Relaxed crystal structures

NaPF6 (P42/mcm), relaxed in r2SCAN:
{"group": "P4_2/mcm", "cell": {"a": 4.544, "c": 8.957}, "sites": [["P", "2a", 0, 0, 0], ["Na", "2d", 0.5, 0.5, 0.25], ["F", "4i", 0.2514, 0.2514, 0], ["F", "8o", 0.1783, 0.1783, 0.3727]]}

NaMgAlF6 (P-31c), relaxed in r2SCAN:
{"group": "P-31c", "cell": {"a": 5.054, "c": 9.589}, "sites": [["Na", "2b", 0, 0, 0], ["Mg", "2c", "1/3", "2/3", 0.25], ["Al", "2d", "2/3", "1/3", 0.25], ["F", "12i", 0.3797, 0.0256, 0.1447]]}

NaPF6 (P-31c), relaxed in r2SCAN:
{"group": "P-31c", "cell": {"a": 4.973, "c": 9.21}, "sites": [["Na", "2b", 0, 0, 0], ["P", "2d", "2/3", "1/3", 0.25], ["F", "12i", 0.4014, 0.0683, 0.1485]]}

NaBeAlF6 (P-31c), relaxed in r2SCAN:
{"group": "P-31c", "cell": {"a": 4.701, "c": 9.877}, "sites": [["Na", "2b", 0, 0, 0], ["Be", "2c", "1/3", "2/3", 0.25], ["Al", "2d", "2/3", "1/3", 0.25], ["F", "12i", 0.3673, -0.0077, 0.1507]]}
